Sr2ZnHg2Al (P-6m2)

This crystal was built from Sr2Zn3Al (P-6m2; itself a constructed crystal) by replacing 66.7% of the Zn by Hg in an ordered pattern.

Method
The geometry is from r2SCAN (VASP, 450 eV cutoff) under symmetry constraints. Single-point runs followed with the hybrid HSE06 (VASP). Values from PBEsol (GPAW) and the machine-learned potential PET-MAD-S 1.6 follow a separate relaxation.

Computing times, on virtual CPUs of a shared Intel Xeon server
Method | k-points | One run
r2SCAN (VASP) | 10×10×5 | not given
PBEsol (GPAW) | 10×10×5 | 1.7 min on 2 CPUs
HSE06 (VASP) | 8×8×4 | not given
PET-MAD-S 1.6 | n/a | under 1 s on 1 CPU
One run is the wall time to compute the 6-atom cell from scratch, at fixed geometry with those k-points, plus any analysis of its bands, orbitals and charges, which differs between methods. HSE06 (VASP) takes its exact exchange from every second k-point along each axis.

HSE06 tends to make a metal's bands too wide and its moments too large, so a GGA is often nearer to measurement. The density of states is a broadened average over interpolated bands, and can be 20% or more from the value at the Fermi level itself.

Structure
The crystal is hexagonal (P-6m2). Its primitive cell in extended XYZ format, in Å:
6
Lattice="0 -4.0812 2.3563 0 4.0812 2.3563 -8.5157 0 0" pbc="T T T"
Al -4.258 -1.36 2.356
Zn 0 1.36 2.356
Hg -4.258 1.36 2.356
Hg 0 -1.36 2.356
Sr -2.095 0 0
Sr -6.421 0 0

Properties
Property | Method and value
Formation energy (eV/atom) | r2SCAN gives −0.425, PBEsol gives −0.398, PET-MAD-S 1.6 gives −0.413
Volume per atom (Å³) | r2SCAN gives 27.30, PBEsol gives 26.39, PET-MAD-S 1.6 gives 27.06
Bulk modulus (GPa) | PET-MAD-S 1.6 gives 38
Density of states within 0.4 eV of E_F (states/eV per atom) | r2SCAN gives 0.56, HSE06 gives 0.48, PBEsol gives 0.59

It has no band gap in r2SCAN. It has none in HSE06 either.

Stability
At 0 K, PET-MAD-S 1.6 finds a vibration that is very soft or unstable.